Relaxed structures: amorphous Ga20Si16Ge14S50

A learned potential made each cell by melting and quenching, and DFT then relaxed it at 0 K.

A cell of the glass, with its volume free (20 Ga, 14 Ge, 50 S and 16 Si atoms), relaxed in r2SCAN+rVV10:
100
Lattice="13.3188 0 0 0 13.3188 0 0 0 13.3188" pbc="T T T"
S 1.126 0.059 0.048
Ge 0.936 5.43 0.148
Ge 12.833 7.547 0.153
S 5.812 1.258 0.289
Ge 5.59 5.803 0.323
Ga 5.44 8.249 0.349
Ga 5.5 12.299 0.467
Ge 10.772 3.752 1.07
Ga 3.276 5.136 1.091
S 2.707 2.736 1.16
S 11.082 6.36 1.324
Ge 7.089 9.739 1.332
Ga 2.455 10.61 1.39
S 7.745 3.339 1.529
S 3.38 8.393 1.531
S 13.266 4.097 1.864
Ga 8.949 8.324 1.905
Ga 4.185 1.233 1.952
Si 6.829 5.114 2.285
Ga 12.867 8.843 2.258
S 0.328 10.981 2.319
Si 3.967 12.186 2.289
S 8.331 0.305 2.739
Si 12.442 5.757 2.934
Si 7.435 2.148 3.234
Si 10.732 9.121 3.243
Ge 8.171 6.626 3.421
S 3.213 5.401 3.532
S 0.489 7.182 3.599
Ga 4.184 7.65 3.648
Ge 6.693 10.504 3.635
S 10.537 11.216 3.554
S 11.634 1.101 3.711
S 5.36 2.046 3.879
Ga 5.266 4.451 3.975
Ga 12.58 12.322 3.98
Ga 6.499 8.123 4.33
Si 9.617 0.938 4.367
S 11.358 4.777 4.461
Ge 4.612 11.557 4.538
S 3.092 9.636 4.655
S 8.665 2.812 4.828
Si 9.852 6.206 5.048
Ga 8.618 11.164 4.987
S 10.735 8.209 5.305
S 1.054 12.418 5.378
S 2.069 2.459 5.855
S 9.109 13.147 6.118
S 6.038 4.625 6.397
Si 0.92 0.812 6.628
Ga 9.004 9.438 6.604
S 6.861 8.316 6.702
Si 2.887 9.292 6.749
Ga 11.324 12.003 6.986
S 12.222 1.3 7.068
S 9.538 5.657 7.066
S 3.314 7.228 7.146
Ge 5.866 11.126 7.139
S 5.222 1.152 7.162
S 13.212 5.983 7.236
S 0.832 9.351 7.302
Ga 7.379 6.185 7.425
Si 3.287 1.973 7.552
Si 1.327 7.379 7.915
S 3.884 10.601 8.079
Ge 5.874 3.067 8.202
S 2.066 0.477 8.418
S 3.733 3.612 8.819
Ga 9.279 9.901 8.989
S 10.304 2.872 9.144
Si 13.107 5.624 9.338
Ge 12.238 1.614 9.426
S 7.075 11.516 9.378
S 10.232 12.106 9.474
S 0.537 3.624 9.584
S 7.013 6.201 9.78
S 11.514 9.114 9.755
S 1.274 7.008 10.027
S 0.434 11.748 10.075
S 11.268 5.754 10.294
Ge 7.912 8.228 10.544
Si 11.775 11.104 10.493
Ge 6.504 2.501 10.701
Si 9.82 2.819 11.191
Si 6.172 10.987 11.18
S 8.316 1.283 11.283
S 5.669 8.899 11.269
Ga 4.572 1.154 11.598
Ga 11.301 7.661 11.553
S 4.367 12.059 11.557
Ga 6.882 4.728 11.765
Ga 0.414 3.557 11.874
S 9.159 4.567 12.207
Si 0.542 11.685 12.209
Ge 2.203 1.831 12.357
S 11.614 2.401 12.438
S 9.143 7.896 12.436
S 1.766 10.02 12.611
S 11.758 11.308 12.606
S 7.501 11.372 12.926

A cell of the glass, with its volume free (20 Ga, 14 Ge, 50 S and 16 Si atoms), relaxed in r2SCAN+rVV10:
100
Lattice="13.5595 0 0 0 13.5595 0 0 0 13.5595" pbc="T T T"
S 0.217 2.452 0.076
Si 3.368 9.273 0.158
S 7.253 0.944 0.448
Si 1.358 4.256 0.391
S 4.828 10.832 0.398
Si 11.923 3.436 0.535
S 10.727 1.611 0.583
S 1.601 10.439 0.872
S 3.318 3.582 0.997
S 9.982 9.089 1.109
S 8.319 4.115 1.365
Si 8.733 2.024 1.523
S 13.303 7.44 1.478
S 2.829 0.101 1.615
Si 3.402 11.634 1.698
S 3.309 7.841 1.755
S 11.577 12.002 1.949
Si 0.202 5.387 2.081
Si 1.363 8.62 2.205
S 11.97 4.301 2.501
Si 9.953 10.741 2.451
S 7.993 11.596 2.62
Ga 11.216 0.519 2.804
S 5.514 5.726 2.787
Si 3.751 4.479 2.91
Si 7.212 4.446 3.224
S 9.217 1.264 3.459
S 3.846 11.408 3.733
Si 2.579 13.137 3.701
Ge 1.702 5.287 3.883
S 6.701 2.562 4.014
S 1.047 9.4 4.098
S 0.67 12.459 4.179
S 8.483 5.786 4.322
S 10.125 9.91 4.424
Ga 4.547 3.006 4.558
Si 8.266 10.919 4.606
Ge 13.029 0.705 4.841
Ga 1.228 7.348 4.982
S 3.312 0.997 5.12
S 6.623 9.783 5.387
S 10.893 3.412 5.853
Ge 1.22 4.175 6.033
S 12.747 7.174 6.105
S 3.386 7.432 6.1
S 8.289 12.461 6.095
Ga 9.028 4.723 6.222
Ge 1.387 1.781 6.25
S 11.582 13.302 6.434
Ge 5.596 6.357 6.464
Ge 4.887 3.893 6.804
Ga 12.54 4.848 6.903
Ge 3.797 9.682 6.893
Si 6.843 11.194 6.981
S 7.229 3.692 7.228
Ga 2.863 5.492 7.352
S 5.174 12.442 7.507
Ga 11.03 1.813 7.637
S 1.154 11.68 7.602
Ga 13.253 8.219 8.117
S 9.461 6.027 8.194
Ga 12.52 12.135 8.247
Ge 1.768 9.518 8.304
Ga 6.404 0.67 8.568
Ge 2.406 1.576 8.565
Ge 8.823 1.12 8.676
S 7.475 10.049 8.683
Ge 4.699 2.404 8.753
S 11.663 10.02 8.766
Si 11.446 5.286 8.989
Ga 5.178 6.799 8.961
Ge 5.199 9.275 9.058
Ga 7.952 4.513 9.34
S 2.845 6.404 9.412
Ga 1.616 13.059 9.438
S 1.159 3.145 9.59
S 9.713 12.779 9.564
Ga 12.478 2.073 9.717
S 12.715 6.788 9.784
Ga 4.729 11.52 9.898
S 13.008 13.342 10.17
Ga 7.993 11.691 10.453
Ge 8.895 2.699 10.615
S 6.209 5.478 10.586
Ga 1.896 9.785 10.696
S 6.191 13.142 10.724
Ga 11.149 3.685 10.878
Ga 2.677 4.54 10.87
Ge 4.944 3.497 11.013
Si 11.818 9.728 10.964
S 2.77 11.985 11.082
S 10.283 8.311 11.392
S 3.448 8.463 11.843
S 0.067 9.151 11.845
S 11.128 11.373 12.13
Ga 7.039 2.287 12.152
S 1.386 5.591 12.352
S 7.749 10.571 12.405
Si 9.708 9.894 12.702
S 11.258 4.912 12.811

A cell of the glass, with its volume free (20 Ga, 14 Ge, 50 S and 16 Si atoms), relaxed in r2SCAN+rVV10:
100
Lattice="13.3118 0 0 0 13.3118 0 0 0 13.3118" pbc="T T T"
Si 9.965 0.233 0.024
S 12.182 11.003 0.067
S 2.444 11.29 0.378
S 13.018 3.685 0.547
S 4.049 8.372 0.49
Si 7.086 3.166 0.719
Si 8.85 7.139 0.717
S 9.83 8.946 1.062
Ga 8.022 10.409 1.109
Si 0.603 10.65 1.262
S 10.419 5.849 1.35
S 6.073 1.544 1.668
S 0.528 8.605 1.806
S 9.207 12.491 1.785
S 7.177 7.005 2.081
Ga 4.026 5.144 2.166
S 2.41 3.26 2.362
Ga 2.7 8.381 2.373
Ge 6.443 4.691 2.453
Si 0.201 3.583 2.561
S 0.092 11.934 2.838
Ga 7.757 0.67 2.895
Ge 6.52 9.241 2.891
S 13.245 1.671 3.512
S 3.372 6.705 3.656
S 9.089 2.334 3.898
S 12.809 5.022 3.915
S 3.434 10.109 3.892
Si 1.949 2.005 4.111
S 8.681 9.87 4.084
Ga 1.922 11.872 4.075
S 3.242 0.356 4.223
S 6.622 12.614 4.289
Ga 7.493 4.025 4.587
S 10.103 6.635 4.804
S 11.723 9.742 4.788
Ga 4.05 4.762 5.243
Si 9.999 8.63 5.345
S 5.751 2.65 5.362
Si 8.064 11.538 5.366
S 1.116 7.8 5.542
Si 2.646 9.241 5.735
S 6.76 7.451 5.76
S 9.927 12.431 5.801
Ga 9.601 1.353 5.902
S 1.984 3.099 5.931
Ga 13.12 3.935 5.928
Ge 8.362 5.811 6.113
Si 13.142 9.348 6.289
S 1.372 10.975 6.303
S 11.692 2.129 6.684
S 6.738 10.834 6.894
S 4.085 8.641 7.143
Si 7.39 8.839 7.236
Si 6.018 1.867 7.273
S 9.526 8.983 7.375
S 4.781 0.141 7.472
Ge 3.973 6.171 7.46
S 8.119 1.532 7.692
S 12.943 5.425 7.672
S 12.509 9.145 8.255
Ga 8.226 5.382 8.546
Ga 1.767 6.151 8.532
S 1.792 1.679 8.901
S 5.141 2.978 8.901
Ge 2.992 10.441 8.88
Ge 11.425 2.155 9.046
Ge 1.308 8.526 9.041
Si 3.855 1.235 9.057
Ga 9.174 3.244 9.082
Ga 5.882 6.103 9.063
S 6.778 8.453 9.255
Ga 12.708 4.199 9.713
S 9.932 11.731 9.783
S 0.577 11.991 9.864
Ge 8.861 7.424 9.974
Ga 11.845 13.203 10.093
S 1.559 4.697 10.457
Si 1.664 0.342 10.617
S 3.785 0.126 10.871
S 7.135 0.335 10.922
Ga 9.862 9.572 10.876
S 4.218 9.877 10.87
Ge 7.99 2.44 11.088
S 11.354 5.48 11.24
Ge 0.946 8.599 11.397
Ga 5.594 5.778 11.515
Si 8.781 12.477 11.515
S 7.932 10.562 12.036
S 6.073 3.433 12.113
Ga 1.528 6.294 12.132
S 7.915 6.704 12.118
Ge 11.988 9.115 12.062
Si 2.84 9.595 12.399
Ga 12.197 0.062 12.461
S 0.938 1.041 12.478
Ge 12.494 6.838 13.061
Ge 9.209 2.47 13.206
Ga 10.863 4.187 13.152
Ge 3.737 6.082 13.198

A cell of the glass, with its volume free (20 Ga, 14 Ge, 50 S and 16 Si atoms), relaxed in r2SCAN+rVV10:
100
Lattice="13.2343 0 0 0 13.2343 0 0 0 13.2343" pbc="T T T"
Si 10.016 9.621 0.016
S 6.099 2.164 0.235
Ga 7.219 0.23 0.376
Si 3.504 8.687 0.396
S 2.733 12.653 0.624
S 3.76 6.624 0.835
S 10.516 7.873 1.052
Ge 10.333 11.553 1.291
Ga 0.858 0.606 1.377
S 10.893 2.37 1.423
Si 12.521 3.804 1.629
Si 6.893 5.691 2.001
S 0.654 10.096 2.019
S 4.191 9.828 2.112
Si 6.514 2.891 2.197
Si 2.552 11.151 2.194
Ge 12.54 12.077 2.152
S 8.297 4.164 2.421
S 5.146 4.547 2.429
S 6.85 12.406 2.449
S 11.444 5.308 2.699
S 1.514 6.156 2.855
Ge 0.698 2.375 2.974
S 6.636 7.597 3.092
Ge 8.893 11.557 3.246
S 2.767 2.944 3.744
Ge 5.883 0.978 3.752
S 2.632 12.445 3.86
Si 12.951 6.071 3.989
Ga 7.99 9.398 4.283
Si 2.186 4.846 4.42
S 12.3 12.301 4.427
S 12.442 7.953 4.757
Ga 12.882 1.397 4.944
Ga 5.665 6.8 5.042
Ga 9.965 13.003 5.001
S 7.613 1.305 5.234
S 10.65 2.026 5.197
Ga 4.719 12.352 5.215
S 0.346 4.705 5.539
S 7.036 5.126 5.648
S 3.524 5.969 5.623
Ge 6.233 10.339 5.677
S 9.07 8.218 6.164
Ga 1.987 12.131 6.202
S 2.052 9.858 6.255
S 10.273 5.213 6.425
Ga 11.23 7.306 6.532
S 5.422 8.384 6.639
Si 8.386 6.218 6.822
Ge 1.001 1.051 6.93
S 4.891 2.709 6.872
Si 6.792 1.718 7.144
S 9.615 12.459 7.245
Ga 10.227 2.945 7.333
Ge 12.571 10.099 7.591
Ga 7.551 11.344 7.561
Ga 4.559 5.003 7.697
Ga 4.073 12.758 7.733
Ga 3.047 1.786 8.217
S 8.142 2.86 8.251
Si 2.402 9.565 8.335
S 6.337 0.017 8.387
S 11.792 8.038 8.629
S 2.48 4.138 8.718
S 7.967 6.372 8.846
S 2.453 7.496 8.781
S 4.314 10.503 8.815
Ge 12.824 0.592 8.856
Ge 5.709 7.019 8.886
Ge 11.218 11.843 8.898
Ge 11.767 2.773 9.272
S 7.683 9.906 9.377
S 0.855 10.512 9.397
Ga 0.424 6.963 9.683
Ge 12.614 4.807 10.472
Ga 1.224 0.408 10.645
S 3.336 1.495 10.633
S 10.176 2.499 10.935
Ga 3.193 3.817 10.874
S 9.254 12.461 10.905
S 5.143 5.09 11.005
Ga 4.127 11.012 11.064
Si 7.735 10.992 11.156
S 10.682 5.683 11.254
S 11.165 9.676 11.503
S 6.025 12.207 11.704
Ge 1.832 11.557 11.836
S 4.794 8.648 11.89
S 0.568 7.448 12.084
Ga 11.49 7.511 12.233
S 13.2 1.491 12.495
Si 5.215 6.552 12.535
Si 0.248 3.865 12.622
Si 10.958 1.62 12.664
S 7.897 9.727 12.869
S 2.293 3.999 12.954
Ga 1.313 9.443 12.951
Si 9.503 13.098 12.951
S 7.224 6.311 13.217

A cell of the glass, with its volume free (20 Ga, 14 Ge, 50 S and 16 Si atoms), relaxed in r2SCAN+rVV10:
100
Lattice="13.2924 0 0 0 13.2924 0 0 0 13.2924" pbc="T T T"
Si 3.143 6.961 0.109
S 9.741 12.899 0.286
Ge 2.833 1.321 0.358
S 9.932 3.116 0.445
Ga 11.379 11.296 0.386
S 5.196 11.95 0.438
S 6.307 2.012 0.62
Ga 2.079 3.588 0.58
S 6.658 5.668 0.558
Si 10.904 7.891 1.19
Ge 0.018 12.232 1.448
Ga 11.919 2.821 1.452
S 10.042 9.775 1.455
S 9.741 6.311 2.094
Ga 3.73 11.935 2.171
S 3.155 6.809 2.311
S 1.646 10.946 2.441
Ga 5.379 6.114 2.547
S 12.652 7.67 2.456
S 3.392 0.911 2.574
Ge 12.669 0.883 2.678
Ge 2.473 4.563 2.873
S 4.825 3.928 2.961
S 12.564 4.253 3.156
Si 11.481 6.092 3.286
S 8.661 2.377 3.68
S 4.596 10.314 3.671
Ga 1.46 1.038 3.931
S 6.563 7.383 4.034
Ge 6.918 10.513 4.119
S 6.268 13.102 4.188
S 9.529 12.333 4.498
Ga 11.483 0.253 4.645
Si 8.23 0.625 4.7
Ga 1.144 3.379 4.712
Ga 1.654 12.067 4.799
Ge 8.246 4.294 4.988
Ge 5.671 3.821 5.132
S 12.692 11.472 5.176
S 10.941 5.819 5.34
S 0.467 7.682 5.727
Ga 3.429 10.61 5.728
S 4.336 2.176 6.01
S 4.336 5.544 5.986
Si 5.742 7.173 6.032
S 10.42 9.18 6.012
Si 5.645 0.526 6.143
S 11.611 2.003 6.107
Si 11.677 7.543 6.35
S 6.867 10.152 6.57
S 7.67 0.888 6.823
S 0.962 4.292 6.925
S 7.639 6.708 7.15
Ge 4.821 9.077 7.156
Ga 8.333 3.215 7.268
Si 12.943 11.842 7.26
S 1.166 0.01 7.356
Si 0.636 6.39 7.42
S 4.626 12.47 7.357
Ga 8.657 8.89 7.47
Ge 3.113 4.5 8.094
S 11.006 12.37 8.055
Ga 11.395 1.352 8.234
S 12.016 6.732 8.319
S 0.1 10.059 8.276
S 6.422 3.869 8.644
S 2.253 6.632 8.735
S 9.818 2.826 8.996
Ga 7.265 5.892 9.309
Ga 11.487 10.416 9.518
Ga 5.88 12.567 9.45
Ga 1.476 0.106 9.633
Ga 4.266 9.029 9.703
S 8.189 12.862 9.702
Ge 9.308 9.434 9.761
S 13.04 1.778 9.881
S 2.987 1.821 10.119
S 5.527 6.851 10.482
S 5.859 10.548 10.48
Si 4.899 1.054 10.644
Ge 1.767 9.021 10.609
Ga 8.72 1.63 10.73
Ge 6.535 2.802 10.713
S 9.005 5.667 10.711
Si 9.432 7.655 11.341
Ge 1.376 11.554 11.274
Ge 8.106 11.062 11.36
S 12.291 11.352 11.442
Si 12.697 1.54 12.029
S 11.308 7.475 12.402
Si 10.318 1.386 12.548
S 3.454 4.975 12.502
Si 6.252 7.308 12.462
Ga 5.67 3.87 12.709
S 1.409 7.776 12.691
S 7.955 8.464 12.767
S 13.224 3.548 12.867
Si 1.03 13.279 12.905
Si 4.974 0.638 12.96
S 4.677 8.46 13.25

A cell of the glass, with its volume free (20 Ga, 14 Ge, 50 S and 16 Si atoms), relaxed in r2SCAN+rVV10:
100
Lattice="13.2725 0 0 0 13.2725 0 0 0 13.2725" pbc="T T T"
Si 13.217 3.129 0.008
Ga 7.36 7.148 0.428
Ge 1.943 11.198 0.435
Ga 8.005 3.452 0.508
Ga 5.927 9.761 0.696
S 9.124 5.412 0.757
S 3.217 7.043 0.77
S 10.57 8.241 0.902
S 3.267 1.099 0.955
Ge 8.014 10.984 0.99
S 9.51 1.774 1.149
Ga 3.223 3.342 1.44
Ge 1.187 0.092 1.6
Ga 12.554 9.304 1.578
Ge 5.719 3.839 1.696
S 12.24 4.224 1.691
Ga 7.972 0.086 2.011
Si 4.346 8.372 2.004
S 4.795 11.585 2.314
Si 3.046 10.303 2.382
Si 6.442 6.114 2.482
S 0.368 7.508 2.468
Ge 6.262 1.668 2.839
Ga 10.716 2.67 2.887
Ga 9.942 9.038 2.933
Ge 4.174 0.411 2.979
Ga 8.7 5.574 3.149
S 7.866 9.819 3.085
S 11.518 10.693 3.228
S 2.213 4.142 3.413
Si 0.117 3.765 3.471
S 5.037 7.226 3.694
S 12.567 1.88 3.986
S 1.868 10.79 4.073
S 9.032 0.046 4.208
Si 12.504 7.128 4.176
S 10.297 7.176 4.226
S 9.318 3.691 4.365
Ge 2.291 0.379 4.563
Ga 7.588 1.9 4.878
S 12.694 5.144 4.914
Ga 8.245 11.288 4.906
Ga 3.283 2.597 5.223
S 5.984 11.255 5.443
Ge 2.392 8.951 5.484
Ga 11.671 10.319 5.536
S 13.045 8.421 5.802
S 5.143 4.142 5.857
Ga 3.815 12.598 6.158
S 9.563 10.225 6.358
S 7.779 6.905 6.511
S 13.11 11.706 6.618
S 2.163 5.62 6.808
Ge 6.829 2.762 7.152
Si 5.723 10.398 7.4
Ge 3.309 10.535 7.381
S 5.214 0.906 7.525
S 1.832 2.314 7.516
Si 4.208 5.263 7.459
Si 6.54 8.172 7.724
S 12.274 4.041 7.763
S 4.553 7.338 7.8
Si 1.09 4.256 8.029
S 10.973 7.528 8.211
Si 8.954 6.873 8.306
S 11.307 0.772 8.482
Si 12.324 12.136 8.512
Ga 3.749 2.131 8.845
Si 11.343 5.567 8.964
Ga 5.921 12.241 8.965
S 9.313 4.9 9.059
S 1.048 8.507 9.113
S 7.999 0.353 9.212
S 4.546 4.232 9.265
S 7.73 8.121 9.51
Ga 2.19 10.439 9.537
S 10.742 10.994 9.473
Si 10.018 12.95 9.735
S 0.668 12.264 9.862
S 1.383 4.831 10.087
Ga 0.694 1.494 10.382
Ga 1.754 7.224 10.736
S 3.292 1.307 10.851
Si 12.664 5.368 10.896
Ga 4.733 12.767 11.001
Si 7.927 0.937 11.333
S 7.798 3.107 11.443
Ge 3.31 10.926 11.68
S 9.904 0.244 11.776
S 11.758 3.669 11.793
S 5.043 9.332 11.751
S 6.025 6.073 11.868
Ge 4.015 7.276 11.956
Ge 5.44 3.739 12.192
S 13.224 6.912 12.165
S 6.443 0.1 12.513
Ge 8.983 9.198 12.697
S 13.248 10.318 13.043
S 13.11 1.045 13.143
S 1.803 4.101 13.093
